Relaxed surfaces of Ti2AlSi3 (Amm2)

Miller indices refer to the conventional cell with roughly a = 3.6 Å, b = 3.6 Å, c = 13.5 Å. A slab's termination, or an adsorbate's site, needn't be the most stable one. Unless it was free, the lattice is the bulk crystal's, which may come from another functional.

A (113) slab (5 Al, 15 Si and 10 Ti atoms), relaxed in r2SCAN with the first 6 atoms held:
30
Lattice="5.0926 0 0 1.2585 7.7323 0 0 0 23.8481" pbc="T T F"
Ti 5.122 0.946 11.839
Si 3.844 3.415 11.778
Si 2.566 6.231 11.913
Al 5.112 6.27 11.935
Ti 1.298 3.838 12.018
Si 2.576 1.352 12.07
Si 3.839 6.06 7.276
Al 3.676 1.008 7.418
Si 1.116 1.122 7.437
Si 2.566 3.989 7.466
Ti 5.08 3.606 7.575
Ti 1.26 6.314 7.66
Ti 2.547 2.244 9.62
Si 1.299 4.669 9.593
Al 2.532 7.55 9.676
Si 5.075 7.518 9.678
Si 5.107 2.55 9.847
Ti 3.812 5.09 9.777
Si 1.323 2.207 13.999
Ti 3.861 7.415 14.06
Si 0.039 0.107 14.242
Al 2.617 4.97 14.178
Si 5.154 4.962 14.153
Ti 3.874 2.549 14.265
Ti 1.314 6.201 16.173
Si 3.907 0.768 16.314
Ti 1.377 1.209 16.299
Si 2.465 3.685 16.408
Al 5.02 3.803 16.465
Si 3.856 6.449 16.575

A (001) slab (2 Al, 6 Si and 4 Ti atoms), relaxed in r2SCAN with the first 4 atoms held:
12
Lattice="3.5941 0 0 0 3.6079 0 0 0 26.4968" pbc="T T F"
Ti 1.797 0 11.956
Si 0 1.804 12.424
Si 1.797 1.804 14.073
Ti 0 0 14.559
Si 1.797 0 7.561
Ti 0 1.804 7.816
Si 1.797 1.804 9.848
Al 0 0 9.894
Si 1.797 0 16.633
Al 0 1.804 16.624
Ti 1.797 1.804 18.69
Si 0 0 18.953

A (111) slab (5 Al, 15 Si and 10 Ti atoms), relaxed in r2SCAN with the first 10 atoms held:
30
Lattice="5.0926 0 0 -1.278 6.8426 0 0 0 26.4345" pbc="T T F"
Al 1.298 2.138 11.579
Si 3.844 2.094 11.571
Si 3.844 6.228 12.354
Ti 1.298 6.706 12.444
Ti 0.029 3.911 13.211
Si 2.576 4.371 13.298
Si 1.307 1.62 14.072
Al 3.854 1.664 14.081
Si 1.307 5.755 14.855
Ti 3.854 6.232 14.946
Si -0.035 0.347 7.322
Ti 2.506 0.616 7.577
Si 2.584 5.249 8.175
Ti 0.013 4.967 8.364
Si 1.231 2.584 8.808
Al 3.781 2.603 8.942
Si 1.285 6.692 9.93
Ti -0.015 0.28 9.967
Ti 2.568 4.419 10.728
Si 0.028 4.793 10.844
Ti 2.592 3.46 15.725
Si 0.013 3.969 15.811
Al 1.355 1.183 16.557
Si 3.892 1.159 16.551
Ti 1.33 5.72 17.485
Si 3.88 5.307 17.704
Ti 0.069 2.973 18.1
Si 2.59 3.316 18.414
Si 1.273 0.668 18.977
Al 3.816 0.792 19.026

A (102) slab (5 Al, 15 Si and 10 Ti atoms), relaxed in r2SCAN with the first 12 atoms held:
30
Lattice="3.6079 0 0 1.804 7.6235 0 0 0 29.7409" pbc="T T F"
Ti 1.804 2.245 11.884
Al 3.608 7.217 12.504
Si 3.608 4.112 12.882
Si 3.608 1.81 13.689
Si 1.804 6.33 14.068
Ti 1.804 3.694 14.696
Ti 1.804 0.55 15.054
Al 3.608 5.522 15.674
Si 3.608 2.417 16.052
Si 3.608 0.116 16.859
Si 1.804 4.635 17.237
Ti 1.804 1.999 17.866
Si 3.608 5.467 7.429
Si 3.607 2.067 7.755
Ti 1.804 7.054 8.331
Ti 1.804 3.947 8.685
Al 1.804 1.282 9.293
Si 3.608 5.772 9.743
Si 3.608 3.44 10.473
Si 3.608 0.417 10.889
Ti 1.804 5.386 11.522
Ti 3.608 6.479 18.214
Al 3.608 3.803 18.903
Si 3.608 0.747 19.217
Si 1.804 6.023 19.995
Si 1.804 2.956 20.579
Ti 1.804 0.236 20.939
Ti 3.608 4.83 21.458
Al 3.608 2.057 22.092
Si 1.804 6.51 22.292

A (115) slab (6 Al, 18 Si and 12 Ti atoms), relaxed in r2SCAN with the first 15 atoms held:
36
Lattice="5.0926 0 0 -1.2976 9.2587 0 0 0 25.3237" pbc="T T F"
Ti 1.278 4.956 10.578
Si 2.546 7.304 11.048
Al 0 7.337 11.079
Ti 2.566 0.44 11.561
Si 0.02 0.779 11.883
Si 1.288 2.852 12.092
Ti 3.834 3.206 12.427
Si 0.01 5.554 12.897
Al 2.556 5.587 12.928
Ti 3.824 7.948 13.41
Si 1.278 8.287 13.732
Si 3.844 1.102 13.941
Ti 1.298 1.455 14.276
Si 2.566 3.803 14.746
Al 0.02 3.836 14.777
Si 4.115 2.193 7.238
Al 1.462 1.65 7.489
Si 0.026 4.432 8.023
Ti 2.564 4.108 8.095
Si 1.322 6.531 8.389
Ti 3.829 6.639 8.798
Al 2.448 9.125 8.991
Si -0.101 9.05 9.152
Ti -0.011 2.267 9.79
Si 2.554 2.525 10.047
Si 3.849 4.621 10.317
Ti 1.301 6.198 15.267
Si 3.835 6.557 15.503
Si 0.047 8.7 15.885
Ti 2.586 8.922 16.104
Si -0.073 2.017 16.642
Al 2.468 2.11 16.727
Ti 3.849 4.513 17.006
Si 1.311 4.628 17.475
Si 2.599 6.708 17.69
Ti 0.083 6.995 17.703

A (126) slab (8 Al, 24 Si and 16 Ti atoms), relaxed in r2SCAN with the first 18 atoms held:
48
Lattice="8.0428 0 0 -2.4277 8.2822 0 0 0 24.4894" pbc="T T F"
Si 4.843 2.829 10.436
Ti 5.652 0.169 10.508
Si 4.034 5.812 10.596
Al 6.449 5.378 11.276
Si 0.025 0.078 11.436
Ti -0.784 2.753 11.374
Si 1.631 1.887 11.745
Ti 0.012 7.509 11.817
Si 0.822 4.87 11.904
Al 3.237 4.436 12.585
Ti 4.046 1.811 12.683
Si 2.428 7.418 12.744
Si 6.462 0.946 13.053
Ti 4.843 6.568 13.126
Si 5.652 3.929 13.213
Al 0.025 3.494 13.894
Ti 0.834 0.87 13.992
Si -0.784 6.477 14.053
Al -0.043 8.227 7.331
Si 1.667 3.07 7.473
Ti 0.85 5.575 7.501
Si 3.304 4.836 7.765
Si 2.348 7.802 7.905
Ti 3.993 2.141 8.029
Al 4.737 7.224 8.516
Si 6.477 1.966 8.702
Ti 5.615 4.569 8.806
Si 0.013 3.764 9.067
Si -0.904 6.751 9.13
Ti 0.825 1.148 9.285
Al 1.595 6.356 9.922
Ti 2.421 3.699 10.037
Si 3.241 0.949 10.115
Si 3.26 0.058 14.375
Ti 1.641 5.626 14.433
Si 2.441 2.953 14.541
Al 4.873 2.522 15.252
Ti 3.224 8.191 15.316
Si 4.065 5.552 15.4
Ti 6.474 4.725 15.663
Si 5.682 7.319 15.799
Si 7.219 2.045 15.853
Ti 0.146 7.219 16.517
Al 1.51 1.613 16.568
Si 0.748 4.437 16.69
Ti 3.192 3.726 16.933
Si 2.423 6.156 16.986
Si 3.89 1.168 17.133

A (117) slab (7 Al, 21 Si and 14 Ti atoms), relaxed in r2SCAN with the first 16 atoms held:
42
Lattice="5.0926 0 0 1.2389 11.1635 0 0 0 25.2124" pbc="T T F"
Si 1.298 2.517 10.79
Si 3.824 9.091 11.048
Al 1.278 9.118 11.084
Si 2.566 4.527 11.34
Ti 5.112 4.82 11.729
Ti 1.307 0.203 11.95
Si 3.854 0.485 12.324
Si 1.288 7.058 12.581
Al 3.834 7.085 12.617
Si 5.122 2.494 12.874
Ti 2.576 2.787 13.262
Ti 5.102 9.334 13.484
Si 2.556 9.615 13.857
Si 3.844 5.025 14.115
Al 1.298 5.052 14.151
Si 2.585 0.462 14.407
Ti 3.784 6.481 7.676
Si 1.259 6.8 7.686
Si 2.73 2.41 7.954
Al 5.225 2.039 8.104
Si 2.567 8.781 8.291
Ti 5.066 8.841 8.743
Ti 1.313 4.378 8.982
Si 3.864 4.451 9.135
Al 2.431 0.064 9.277
Si 6.219 11.118 9.512
Si 5.12 6.589 9.913
Ti 2.561 6.856 10.172
Ti 3.826 2.253 10.488
Ti 5.108 0.752 14.728
Ti 2.595 7.283 15.021
Si 5.13 7.596 15.315
Si 1.167 3.005 15.658
Al 3.698 2.956 15.96
Si 1.328 9.708 16.074
Ti 3.884 9.778 16.269
Ti 5.115 5.323 16.456
Si 2.574 5.382 16.936
Al 1.413 0.919 17.117
Si 3.989 0.629 17.227
Si 3.878 7.37 17.496
Ti 1.366 7.69 17.542

A (215) slab (8 Al, 24 Si and 16 Ti atoms), relaxed in r2SCAN with the first 20 atoms held:
48
Lattice="7.834 0 0 0.0127 8.0614 0 0 0 25.2099" pbc="T T F"
Ti 5.659 3.208 10.517
Ti 2.6 4.014 10.561
Al 0.019 4.82 10.891
Si 4.832 5.625 10.958
Si 2.592 6.43 11.491
Si 7.406 7.236 11.558
Ti 1.769 0.786 11.942
Ti 4.84 8.041 11.898
Al 7.023 1.591 12.272
Si 4.001 2.397 12.338
Si 1.761 3.202 12.872
Si 6.575 4.008 12.939
Ti 4.01 4.813 13.278
Ti 0.951 5.619 13.322
Al 6.205 6.425 13.652
Si 3.183 7.23 13.719
Si 5.744 0.78 14.319
Si 0.943 8.035 14.252
Ti 3.179 1.585 14.658
Ti 0.12 2.391 14.702
Si 5.36 0.005 7.448
Si 2.065 1.023 7.466
Ti 7.281 1.591 7.824
Ti 4.3 2.337 7.955
Al 1.575 3.352 8.106
Si 6.582 4.012 8.118
Si 4.34 4.809 8.614
Si 1.262 5.704 8.808
Ti 6.471 6.431 9.134
Ti 3.48 7.281 9.162
Al 0.868 8.053 9.455
Si 5.647 0.797 9.651
Si 3.339 1.581 10.115
Si 0.416 2.404 10.172
Al 5.341 3.206 15.084
Si 2.41 3.991 15.095
Si 0.124 4.785 15.568
Si 4.954 5.706 15.844
Ti 2.319 6.389 15.972
Ti 7.193 7.185 16.096
Al 4.587 0.066 16.558
Si 1.432 0.72 16.563
Si 7.033 1.552 17.108
Si 4.068 2.436 17.183
Ti 1.445 3.142 17.245
Ti 6.359 4.065 17.403
Al 3.645 4.811 17.77
Si 0.566 5.541 17.766

A (013) slab (5 Al, 15 Si and 10 Ti atoms), relaxed in r2SCAN with the first 12 atoms held:
30
Lattice="3.5941 0 0 0 8.6307 0 0 0 27.319" pbc="T T F"
Ti 1.797 1.428 11.444
Si 1.797 7.278 11.366
Si 1.797 4.188 11.537
Al 0 5.284 12.971
Si 0 2.195 13.142
Ti 0 8.031 13.076
Si 1.797 0.91 14.176
Ti 1.797 3.69 14.254
Si 1.797 6.451 14.348
Al 0 7.547 15.781
Ti 0 1.662 15.887
Si 0 4.457 15.953
Al 0 0.779 7.251
Si 0 6.258 7.44
Ti 0 3.556 7.527
Si 1.797 5.093 8.476
Si 1.797 1.917 8.578
Ti 1.797 7.793 8.705
Al 0 2.998 10.129
Ti 0 5.779 10.235
Si 0 8.607 10.317
Si 1.797 3.15 17.056
Ti 1.797 5.929 17.085
Si 1.797 0.119 17.156
Al 0 1.256 18.609
Ti 0 3.963 18.752
Si 0 6.708 18.792
Ti 1.797 8.246 19.721
Si 1.797 5.631 19.895
Si 1.797 2.309 19.962

A (100) slab (4 Al, 12 Si and 8 Ti atoms), relaxed in r2SCAN with the first 12 atoms held:
24
Lattice="3.6079 0 0 1.804 6.7231 0 0 0 27.2794" pbc="T T F"
Si 1.804 0.821 10.944
Si 3.608 3.336 10.944
Ti 1.804 5.428 10.944
Ti 3.608 1.308 12.741
Al 1.804 3.381 12.741
Si 3.608 5.895 12.741
Si 1.804 0.821 14.538
Si 3.608 3.336 14.538
Ti 1.804 5.428 14.538
Ti 3.608 1.308 16.335
Al 1.804 3.381 16.335
Si 3.608 5.895 16.335
Si 1.804 0.638 7.329
Si 3.608 3.513 7.361
Ti 1.804 5.47 7.374
Ti 3.608 1.278 9.107
Al 1.804 3.367 9.09
Si 3.608 5.844 9.152
Si 1.804 0.821 18.118
Ti 1.804 5.461 18.136
Si 3.608 3.356 18.217
Ti 3.608 1.236 19.863
Al 1.804 3.403 20.027
Si 3.608 6.036 19.962

A (126) slab (16 Al, 48 Si and 32 Ti atoms), relaxed in r2SCAN with the first 36 atoms held:
96
Lattice="8.6307 0 0 -4.106 15.4362 0 0 0 25.1701" pbc="T T F"
Al 5.609 0.017 11.276
Al -0.76 7.735 11.276
Si 2.33 7.673 11.436
Ti 5.125 7.697 11.374
Si -4.039 15.391 11.436
Ti -1.244 15.415 11.374
Si 3.615 5.622 11.745
Si -2.754 13.34 11.745
Ti 0.834 5.594 11.817
Ti 3.097 13.312 11.817
Si 6.705 5.56 11.904
Si 0.336 13.278 11.904
Al 5.609 3.364 12.585
Al -0.76 11.082 12.585
Si 0.067 3.302 12.744
Ti 2.862 3.326 12.683
Si 2.33 11.02 12.744
Ti 5.125 11.044 12.683
Ti 7.203 1.223 13.126
Si 1.352 1.251 13.053
Ti 0.834 8.941 13.126
Si 3.615 8.97 13.053
Si 4.442 1.189 13.213
Si -1.926 8.907 13.213
Al 5.609 6.711 13.894
Al -0.76 14.429 13.894
Ti 2.862 6.673 13.992
Ti -3.506 14.391 13.992
Si 0.067 6.649 14.053
Si 2.33 14.367 14.053
Si 1.352 4.599 14.362
Ti 7.203 4.57 14.434
Ti 0.834 12.289 14.434
Si 3.615 12.317 14.362
Si 4.442 4.536 14.522
Si -1.926 12.254 14.522
Al 3.783 13.126 7.346
Si 4.755 5.277 7.486
Si -1.642 12.966 7.484
Ti 0.992 13.037 7.498
Ti -1.233 5.29 7.56
Si 5.987 3.186 7.819
Si -0.403 10.895 7.768
Si 2.703 10.953 7.904
Si 0.573 3.456 8.039
Ti 5.447 10.982 8.041
Ti 3.23 3.296 8.058
Al 7.868 1.187 8.554
Al 1.478 8.837 8.568
Si 2.338 0.955 8.698
Si 4.598 8.635 8.706
Ti 5.063 1.047 8.822
Ti -1.313 8.767 8.82
Si 0.407 6.603 9.133
Si 5.909 6.63 9.103
Si -0.501 14.361 9.066
Si 2.629 14.418 9.115
Ti 3.132 6.58 9.271
Ti -3.243 14.324 9.28
Al 1.557 12.124 9.919
Al -0.752 4.403 9.972
Ti -1.239 12.068 10.041
Ti 5.122 4.342 10.057
Si 2.238 4.351 10.093
Si 4.519 12.058 10.116
Ti 0.829 2.243 10.501
Si 3.573 2.28 10.468
Ti 3.104 9.944 10.522
Si 5.837 9.999 10.467
Si 6.713 2.221 10.589
Si 0.351 9.944 10.575
Al 3.306 2.392 15.248
Al 5.599 10.041 15.24
Ti 0.583 2.317 15.348
Si 6.333 2.326 15.316
Ti 2.87 10.037 15.317
Si 0.126 9.973 15.426
Ti 4.951 0.181 15.635
Si 7.534 0.287 15.67
Ti -1.384 7.899 15.663
Si 2.28 0.222 15.817
Si 1.331 7.911 15.806
Si 4.468 7.927 15.857
Ti 0.501 5.545 16.519
Al 3.368 5.807 16.538
Ti 2.849 13.333 16.548
Al -2.911 13.472 16.631
Si 6.323 5.748 16.693
Si -0.012 13.472 16.711
Ti -1.39 11.309 16.918
Ti 4.932 3.624 16.962
Si 7.477 3.614 16.984
Si 1.176 11.422 16.993
Si 4.536 11.326 17.075
Si 2.289 3.665 17.205
Al 0.477 0.406 17.516

A (011) slab (5 Al, 15 Si and 10 Ti atoms), relaxed in r2SCAN with the first 14 atoms held:
30
Lattice="3.5941 0 0 0 6.9609 0 0 0 31.4487" pbc="T T F"
Si 0 2.202 12.023
Si 1.797 0.609 12.451
Al 0 5.098 13.114
Ti 1.797 3.121 13.645
Ti 0 0.607 14.319
Si 1.797 5.609 14.845
Si 0 3.137 15.508
Si 1.797 1.544 15.936
Al 0 6.033 16.599
Ti 1.797 4.056 17.129
Ti 0 1.542 17.804
Si 1.797 6.544 18.33
Si 0 4.072 18.993
Si 1.797 2.479 19.42
Ti 0 5.661 7.511
Si 1.797 3.838 7.884
Si 0 1.238 8.401
Si 1.797 6.655 8.951
Al 0 4.115 9.625
Ti 1.797 2.155 10.182
Ti 0 6.647 10.826
Si 1.797 4.671 11.36
Al 0 0.011 20.107
Ti 1.797 4.962 20.639
Ti 0 2.505 21.253
Si 1.797 0.597 21.869
Si 0 4.963 22.476
Si 1.797 3.4 23.066
Al 0 1.16 23.661
Ti 1.797 5.96 23.881
